Relaxed structures: P21/c XeF4(10-2) on I-42d CuGaS2(101)

2 cells of XeF4(10-2) on 3 of CuGaS2(101), with [211] along [1-3-1]; the film is strained by +3.9% and −2.7% in the plane and −1.3% along its normal. The learned potential PET-MAD placed the film on the substrate, for up to three pairs of terminations. DFT then relaxed up to 6 Å on each side of the interface, with the rest of the substrate held and the rest of the film rigid, and the same atoms of each slab alone.

The interface (30 Cu, 96 F, 30 Ga, 60 S and 24 Xe atoms), relaxed in r2SCAN+rVV10:
240
Lattice="7.9583 5.8653 0 -7.9583 5.8653 0 0 0 57.6" pbc="T T F"
S -1.647 1.563 6.623
S -4.299 7.428 6.623
S 1.006 7.428 6.623
Cu -0.073 0.267 7.177
Cu -2.726 6.132 7.177
Cu 2.58 6.132 7.177
Cu -0.305 2.854 7.829
Cu -2.958 8.719 7.829
Cu 2.348 8.719 7.829
S -6.537 4.95 8.129
S -1.231 4.95 8.129
S 4.074 4.95 8.129
Ga -5.22 6.821 8.58
Ga 0.085 6.821 8.58
Ga 5.391 6.821 8.58
S 1.361 2.685 9.286
S -1.292 8.55 9.286
S 4.013 8.55 9.286
Ga -2.66 4.486 9.875
Ga 2.645 4.486 9.875
Ga -0.008 10.351 9.875
S -3.987 6.245 10.46
S 1.318 6.245 10.46
S 6.624 6.245 10.46
Cu 0.001 2.138 11.037
Cu -2.652 8.004 11.037
Cu 2.654 8.004 11.037
S -1.324 3.899 11.636
S 3.982 3.899 11.636
S 1.329 9.764 11.636
Cu -5.306 5.665 12.228
Cu 0 5.665 12.228
Cu 5.306 5.665 12.228
S 1.326 1.565 12.817
S -1.326 7.43 12.817
S 3.979 7.43 12.817
Ga -2.653 3.332 13.411
Ga 2.653 3.332 13.411
Ga 0 9.197 13.411
S -3.982 5.098 14.002
S 1.324 5.098 14.002
S 6.629 5.098 14.002
Ga 0 0.999 14.594
Ga -2.653 6.865 14.594
Ga 2.653 6.865 14.594
S -1.326 2.767 15.187
S -3.979 8.632 15.187
S 1.326 8.632 15.187
Cu -5.306 4.532 15.777
Cu 0 4.532 15.777
Cu 5.306 4.532 15.777
S -6.629 6.298 16.368
S -1.324 6.298 16.368
S 3.982 6.298 16.368
Cu -2.653 2.199 16.96
Cu 2.653 2.199 16.96
Cu 0 8.065 16.96
S -3.979 3.964 17.549
S 1.326 3.964 17.549
S -1.326 9.83 17.549
Ga -2.653 5.732 18.143
Ga 2.653 5.732 18.143
Ga 0 11.597 18.143
S -1.329 1.633 18.734
S -3.982 7.498 18.734
S 1.324 7.498 18.734
Ga 0 3.399 19.326
Ga -2.653 9.264 19.326
Ga 2.653 9.264 19.326
S -6.632 5.166 19.919
S -1.326 5.166 19.919
S 3.979 5.166 19.919
Cu -5.306 6.931 20.509
Cu 0 6.932 20.509
Cu 5.306 6.931 20.509
S 1.329 2.832 21.1
S -1.324 8.698 21.1
S 3.982 8.698 21.1
Cu -2.653 4.599 21.692
Cu 2.653 4.599 21.692
Cu 0 10.464 21.692
S -3.979 6.364 22.281
S 1.326 6.364 22.281
S 6.632 6.364 22.281
Ga 0 2.266 22.875
Ga -2.653 8.131 22.875
Ga 2.653 8.131 22.875
S -1.329 4.032 23.466
S 3.977 4.032 23.466
S 1.324 9.898 23.466
Ga -5.276 5.785 24.098
Ga 0.032 5.778 24.107
Ga 5.335 5.772 24.109
S 1.34 1.709 24.636
S -1.31 7.567 24.643
S 3.976 7.553 24.659
Cu -2.647 3.455 25.238
Cu 2.672 3.466 25.266
Cu 0.071 9.316 25.293
S -3.958 5.194 25.82
S 6.642 5.162 25.843
S 1.327 5.185 25.861
Cu 0.023 1.052 26.412
Cu -2.61 6.939 26.43
Cu 2.694 6.945 26.493
S -1.319 2.794 26.929
S -3.937 8.707 26.948
S 1.354 8.659 26.951
Ga -5.303 4.512 27.701
Ga 0.044 4.483 27.753
Ga 5.37 4.503 27.794
S -6.6 6.328 28.088
S -1.406 6.189 28.165
S 3.973 6.252 28.216
Ga -2.768 2.233 28.712
Ga 2.627 2.227 28.776
S -3.893 4.052 29.349
S 1.352 3.945 29.429
S -1.077 9.944 29.371
Ga -0.537 7.799 29.464
F -3.985 7.637 29.821
F 1.284 7.656 29.831
F -1.616 1.794 29.988
F -6.436 6.203 30.883
F -0.663 7.034 31.164
F 3.7 4.355 31.299
F 3.228 7.448 31.508
Xe 1.541 6.615 31.994
F -0.134 2.423 32.261
F -4.252 6.826 32.395
Xe -1.929 3.188 32.518
Xe -2.863 9.601 32.641
Xe -5.97 6.016 32.786
F -3.72 3.962 32.892
F 0.326 5.473 32.972
F 0.242 11.049 33.147
F 2.66 6.042 33.418
F 2.017 3.051 34.046
F -1.503 9.075 34.006
F -2.12 6.165 34.083
F 5.876 6.376 34.086
F 1.87 8.833 34.085
F -1.413 3.405 34.696
F -5.399 5.875 34.659
F 0.226 6.99 35.404
F 0.242 1.217 35.478
F 4.073 7.96 35.494
F -3.749 8.181 35.511
Xe 2.526 3.212 35.943
Xe -1.455 6.084 35.914
Xe 6.522 6.181 35.93
Xe 2.493 9.014 35.955
F 0.858 4.122 36.416
F 4.856 5.224 36.356
F 0.86 10.012 36.381
F -3.115 5.197 36.454
F -1.515 3.019 37.361
F -5.494 6.236 37.358
F 2.464 6.236 37.358
F -1.515 8.884 37.361
F 3.135 3.369 37.795
F -0.835 5.991 37.792
F 7.123 5.991 37.792
F 3.135 9.234 37.795
F -3.223 7.12 38.729
F 4.735 7.12 38.729
F 0.827 2.272 38.761
F 0.827 8.137 38.761
Xe -0.869 3.175 39.215
Xe -4.852 6.111 39.213
Xe 3.107 6.111 39.213
Xe -0.869 9.041 39.215
F -2.574 4.085 39.652
F 5.384 4.085 39.652
F -6.489 5.107 39.677
F 1.469 5.107 39.677
F 3.06 3.019 40.642
F -0.919 6.236 40.639
F 7.039 6.236 40.639
F 3.06 8.884 40.642
F -0.248 3.369 41.075
F -4.218 5.991 41.073
F 3.74 5.991 41.073
F -0.248 9.234 41.075
F 1.352 1.255 42.01
F -2.556 2.272 42.042
F 1.352 7.12 42.01
F -2.556 8.137 42.042
Xe -0.276 0.245 42.493
Xe -4.252 3.175 42.496
Xe 3.706 3.175 42.496
Xe -0.276 6.111 42.493
F 2.001 4.085 42.932
F 2.001 9.95 42.932
F -1.914 5.107 42.958
F 6.045 5.107 42.958
F -0.323 3.019 43.923
F -4.302 6.236 43.919
F 3.656 6.236 43.919
F -0.323 8.884 43.923
F -3.631 3.369 44.356
F 4.327 3.369 44.356
F -7.601 5.991 44.353
F 0.358 5.991 44.353
F -2.064 7.047 45.35
F 5.894 7.047 45.35
F 1.945 2.244 45.393
F 1.945 8.109 45.393
Xe 0.253 3.182 45.805
Xe -3.733 6.091 45.806
Xe 4.225 6.091 45.806
Xe 0.253 9.047 45.805
F -1.426 4.129 46.234
F -5.404 5.138 46.241
F 2.554 5.138 46.241
F -1.426 9.994 46.234
F 0.17 0.364 47.243
F -3.799 3.039 47.231
F 0.17 6.229 47.243
F -3.799 8.905 47.231
F 0.812 3.347 47.707
F -3.17 5.933 47.707
F 4.788 5.933 47.707
F 0.812 9.213 47.707
F -1.551 2.229 48.653
F -5.544 7.053 48.65
F 2.414 7.053 48.65
F -1.551 8.095 48.653
Xe -3.25 3.132 49.128
Xe -7.23 6.138 49.136
Xe 0.728 6.138 49.136
Xe -3.25 8.997 49.128
F -4.939 4.054 49.585
F 3.02 4.054 49.585
F -0.955 5.2 49.588
F 7.004 5.2 49.588
F -2.669 3.177 50.997
F -6.636 6.1 51.002
F 1.323 6.1 51.002
F -2.669 9.042 50.997

The strained slab of P21/c XeF4(10-2) alone (96 F and 24 Xe atoms), relaxed in r2SCAN+rVV10:
120
Lattice="7.9583 5.8653 0 -7.9583 5.8653 0 0 0 33.6" pbc="T T F"
F -2.521 3.093 6.662
F -6.507 6.152 6.672
F 1.45 6.153 6.672
F -2.524 8.964 6.67
F -0.261 2.317 8.046
F -4.242 6.931 8.046
F 3.716 6.931 8.044
F -0.266 8.188 8.053
Xe -1.956 3.179 8.518
Xe -5.934 6.066 8.526
Xe 2.024 6.069 8.526
Xe -1.96 9.049 8.526
F -3.668 4.025 8.988
F 4.286 4.031 8.995
F 0.317 5.212 9
F 0.317 11.077 9
F 1.907 3.001 10.008
F -2.073 6.238 10.005
F 5.888 6.237 10.004
F 1.907 8.866 10.008
F -1.382 3.294 10.398
F -5.35 5.948 10.403
F 2.609 5.945 10.402
F -1.385 9.162 10.407
F 0.201 1.138 11.413
F 0.198 7.003 11.41
F -3.781 8.116 11.427
F 4.175 8.115 11.425
Xe 2.503 3.163 11.877
Xe -1.472 6.091 11.872
Xe 6.488 6.091 11.872
Xe 2.501 9.025 11.877
F 0.821 4.066 12.328
F -3.139 5.172 12.345
F 4.819 5.173 12.34
F 0.82 9.931 12.327
F -1.56 2.98 13.309
F -5.539 6.197 13.305
F 2.419 6.197 13.305
F -1.56 8.845 13.309
F 3.09 3.33 13.742
F -0.88 5.953 13.739
F 7.079 5.953 13.739
F 3.09 9.195 13.742
F 0.782 2.233 14.708
F -3.268 7.081 14.676
F 4.691 7.081 14.676
F 0.782 8.098 14.708
Xe -0.914 3.137 15.162
Xe -4.896 6.072 15.16
Xe 3.062 6.072 15.16
Xe -0.914 9.002 15.162
F -2.619 4.046 15.599
F 5.34 4.046 15.599
F -6.534 5.068 15.624
F 1.425 5.068 15.624
F 3.015 2.98 16.589
F -0.964 6.197 16.586
F 6.995 6.197 16.586
F 3.015 8.845 16.589
F -0.293 3.33 17.023
F -4.262 5.953 17.02
F 3.696 5.953 17.02
F -0.293 9.195 17.023
F 1.308 1.216 17.957
F -2.601 2.233 17.989
F 1.308 7.081 17.957
F -2.601 8.098 17.989
Xe 3.662 3.137 18.443
Xe -0.321 6.072 18.441
Xe 7.638 6.072 18.441
Xe 3.662 9.002 18.443
F 1.957 4.046 18.88
F -1.958 5.068 18.905
F 6 5.068 18.905
F 1.957 9.912 18.88
F -0.367 2.98 19.87
F -4.346 6.197 19.866
F 3.612 6.197 19.866
F -0.367 8.845 19.87
F -3.675 3.33 20.303
F 4.283 3.33 20.303
F -7.645 5.953 20.3
F 0.313 5.953 20.3
F 1.9 2.205 21.34
F -2.109 7.008 21.297
F 5.85 7.008 21.297
F 1.9 8.07 21.34
Xe 0.208 3.143 21.752
Xe -3.778 6.052 21.754
Xe 4.18 6.052 21.754
Xe 0.208 9.008 21.752
F -1.471 4.09 22.181
F -5.449 5.099 22.188
F 2.51 5.099 22.188
F -1.471 9.956 22.181
F 0.126 0.325 23.19
F -3.844 3.001 23.178
F 0.126 6.19 23.19
F -3.844 8.866 23.178
F 0.767 3.309 23.655
F -3.215 5.894 23.654
F 4.744 5.894 23.654
F 0.767 9.174 23.655
F -1.596 2.191 24.6
F -5.588 7.014 24.597
F 2.37 7.014 24.597
F -1.596 8.056 24.6
Xe -3.294 3.093 25.075
Xe -7.275 6.099 25.084
Xe 0.684 6.099 25.084
Xe -3.294 8.958 25.075
F -4.983 4.015 25.532
F 2.975 4.015 25.532
F -0.999 5.162 25.535
F 6.959 5.162 25.535
F -2.714 3.138 26.944
F -6.68 6.061 26.949
F 1.278 6.061 26.949
F -2.714 9.004 26.944

The interface (30 Cu, 96 F, 30 Ga, 60 S and 24 Xe atoms), relaxed in r2SCAN+rVV10:
240
Lattice="7.9583 5.8653 0 -7.9583 5.8653 0 0 0 57.6" pbc="T T F"
S -6.631 5.031 6.713
S -1.326 5.031 6.713
S 3.98 5.031 6.713
S 1.266 2.735 7.701
S -1.387 8.601 7.701
S 3.919 8.601 7.701
Ga -5.686 6.636 7.839
Ga -0.381 6.636 7.839
Ga 4.925 6.636 7.839
Ga -2.661 4.394 8.393
Ga 2.645 4.394 8.393
Ga -0.008 10.259 8.393
S -3.904 6.236 9.122
S 1.401 6.236 9.122
S 6.707 6.236 9.122
Cu 0.099 2.175 9.582
Cu -2.554 8.04 9.582
Cu 2.752 8.04 9.582
S -1.339 3.873 10.223
S 3.967 3.873 10.223
S 1.314 9.738 10.223
Cu -5.339 5.646 10.804
Cu -0.033 5.646 10.804
Cu 5.272 5.646 10.804
S 1.327 1.569 11.416
S -1.326 7.435 11.416
S 3.98 7.435 11.416
Ga -2.653 3.332 12.005
Ga 2.653 3.332 12.005
Ga 0 9.197 12.005
S -3.982 5.098 12.597
S 1.324 5.098 12.597
S 6.629 5.098 12.597
Ga 0 0.999 13.188
Ga -2.653 6.865 13.188
Ga 2.653 6.865 13.188
S -1.326 2.767 13.782
S -3.979 8.632 13.782
S 1.326 8.632 13.782
Cu -5.306 4.532 14.371
Cu 0 4.532 14.371
Cu 5.306 4.532 14.371
S -6.629 6.298 14.963
S -1.324 6.298 14.963
S 3.982 6.298 14.963
Cu -2.653 2.199 15.554
Cu 2.653 2.199 15.554
Cu 0 8.065 15.554
S -3.979 3.964 16.144
S 1.326 3.964 16.144
S -1.326 9.83 16.144
Ga -2.653 5.732 16.737
Ga 2.653 5.732 16.737
Ga 0 11.597 16.737
S -1.329 1.633 17.329
S -3.982 7.498 17.329
S 1.324 7.498 17.329
Ga 0 3.399 17.92
Ga -2.653 9.264 17.92
Ga 2.653 9.264 17.92
S -6.632 5.166 18.514
S -1.326 5.166 18.514
S 3.979 5.166 18.514
Cu -5.306 6.931 19.103
Cu 0 6.932 19.103
Cu 5.306 6.931 19.103
S 1.329 2.832 19.695
S -1.324 8.698 19.695
S 3.982 8.698 19.695
Cu -2.653 4.599 20.286
Cu 2.653 4.599 20.286
Cu 0 10.464 20.286
S -3.979 6.364 20.876
S 1.326 6.364 20.876
S 6.632 6.364 20.876
Ga 0 2.266 21.469
Ga -2.653 8.131 21.469
Ga 2.653 8.131 21.469
S -1.329 4.032 22.061
S 3.977 4.032 22.061
S 1.324 9.898 22.061
Ga -5.306 5.798 22.652
Ga 0 5.798 22.652
Ga 5.306 5.799 22.652
S 1.326 1.701 23.246
S -1.326 7.566 23.246
S 3.979 7.566 23.246
Cu -2.653 3.466 23.835
Cu 2.653 3.466 23.835
Cu 0 9.331 23.835
S -4.001 5.207 24.44
S 1.348 5.247 24.406
S 6.631 5.231 24.437
Cu -2.681 6.989 24.989
Cu 2.654 7.033 25.03
Cu 0.015 1.128 25.054
S -1.344 2.89 25.62
S -3.983 8.771 25.556
S 1.308 8.786 25.594
Ga 0.017 4.626 26.182
Ga 5.258 4.671 26.221
Ga -5.335 4.685 26.282
S -1.319 6.405 26.698
S -6.652 6.432 26.829
S 4.039 6.52 26.751
Ga 2.694 2.285 27.381
Ga 0.017 8.177 27.39
Ga -2.521 2.336 27.562
S 1.297 4.025 27.937
S -1.44 9.848 28.005
S -4.078 3.986 28.066
Cu -2.729 5.796 28.417
Cu 2.498 5.854 28.459
S -3.917 7.486 29.049
S 1.079 7.307 29.135
F 3.901 4.89 29.246
F -1.473 4.589 29.313
F 1.158 10.418 29.339
S -1.299 1.739 29.361
Cu 7.567 5.648 29.559
Cu -2.824 9.227 29.801
Cu 2.303 8.975 29.899
Cu -0.212 3.518 30.157
F -1.668 10.374 30.671
F 1.463 2.819 30.764
F 3.962 8.735 30.923
F 3.961 3.157 31.416
F 0.343 4.846 31.437
F 0.311 0.305 31.488
F 1.072 8.812 31.599
Xe 2.44 4.522 31.988
Xe -5.676 6.077 32.144
F 4.095 5.336 32.538
F -3.761 5.932 32.598
Xe -2.851 2.725 32.751
Xe -0.604 8.498 32.837
F 1.84 6.123 32.898
F 0.858 3.168 33.8
F -1.503 5.562 33.99
F 6.388 5.591 33.962
F -2.141 8.331 34.047
F 2.305 9.043 33.999
F 3.046 2.244 34.232
F -1.898 2.604 34.44
F -3.816 4.716 35.283
F 4.01 4.833 35.322
F 0.191 9.742 35.545
Xe 1.674 2.713 35.729
Xe -2.191 5.708 35.831
Xe 5.716 5.672 35.825
Xe 1.823 8.714 35.896
F -0.023 3.755 35.952
F 3.478 7.697 36.169
F -0.57 0.665 36.332
F -0.563 6.71 36.271
F -4.712 7.693 36.605
F -6.122 5.571 37.248
F 1.836 5.571 37.248
F -2.143 2.924 37.252
F -2.143 8.789 37.252
F 1.165 2.573 37.685
F -2.824 5.816 37.682
F 5.135 5.816 37.682
F 1.165 8.439 37.685
F -0.436 4.688 38.619
F -0.436 10.553 38.619
F -4.485 3.671 38.651
F 3.473 3.671 38.651
Xe -2.789 2.767 39.105
Xe -6.765 5.697 39.103
Xe 1.193 5.697 39.103
Xe -2.789 8.632 39.105
F -1.084 1.857 39.542
F -1.084 7.723 39.542
F -5.128 6.701 39.567
F 2.83 6.701 39.567
F 1.24 2.924 40.532
F -2.74 5.571 40.529
F 5.219 5.571 40.529
F 1.24 8.789 40.532
F -3.411 2.573 40.965
F -7.399 5.816 40.963
F 0.559 5.816 40.963
F -3.411 8.439 40.965
F -1.102 3.671 41.932
F -5.011 4.688 41.9
F 2.947 4.688 41.9
F -1.102 9.536 41.932
Xe 0.594 2.767 42.386
Xe -3.382 5.697 42.384
Xe 4.576 5.697 42.384
Xe 0.594 8.632 42.386
F 2.298 1.857 42.823
F -1.745 6.701 42.848
F 6.213 6.701 42.848
F 2.298 7.723 42.823
F -3.336 2.924 43.813
F -7.315 5.571 43.809
F 0.643 5.571 43.809
F -3.336 8.789 43.813
F -0.028 2.573 44.246
F -4.016 5.816 44.243
F 3.942 5.816 44.243
F -0.028 8.439 44.246
F -1.595 4.761 45.24
F 6.364 4.761 45.24
F 2.355 3.699 45.283
F 2.355 9.564 45.283
Xe 0.074 5.716 45.697
Xe -3.912 8.626 45.695
Xe 4.047 8.626 45.695
Xe 0.075 11.582 45.697
F -2.233 1.813 46.124
F -6.213 6.67 46.131
F 1.745 6.67 46.131
F -2.233 7.679 46.124
F 0.14 2.903 47.121
F -3.829 5.579 47.133
F 4.129 5.579 47.133
F 0.14 8.768 47.121
F 3.488 2.595 47.598
F -0.489 5.875 47.597
F 7.47 5.875 47.597
F 3.488 8.46 47.598
F -2.107 3.713 48.543
F -6.073 4.755 48.54
F 1.885 4.755 48.54
F -2.107 9.578 48.543
Xe -0.409 2.811 49.018
Xe -4.387 5.67 49.027
Xe 3.571 5.67 49.027
Xe -0.409 8.676 49.018
F 1.28 1.889 49.476
F -2.704 6.607 49.478
F 5.254 6.607 49.478
F 1.28 7.754 49.476
F -0.989 2.765 50.887
F -4.981 5.707 50.892
F 2.977 5.707 50.892
F -0.989 8.631 50.887
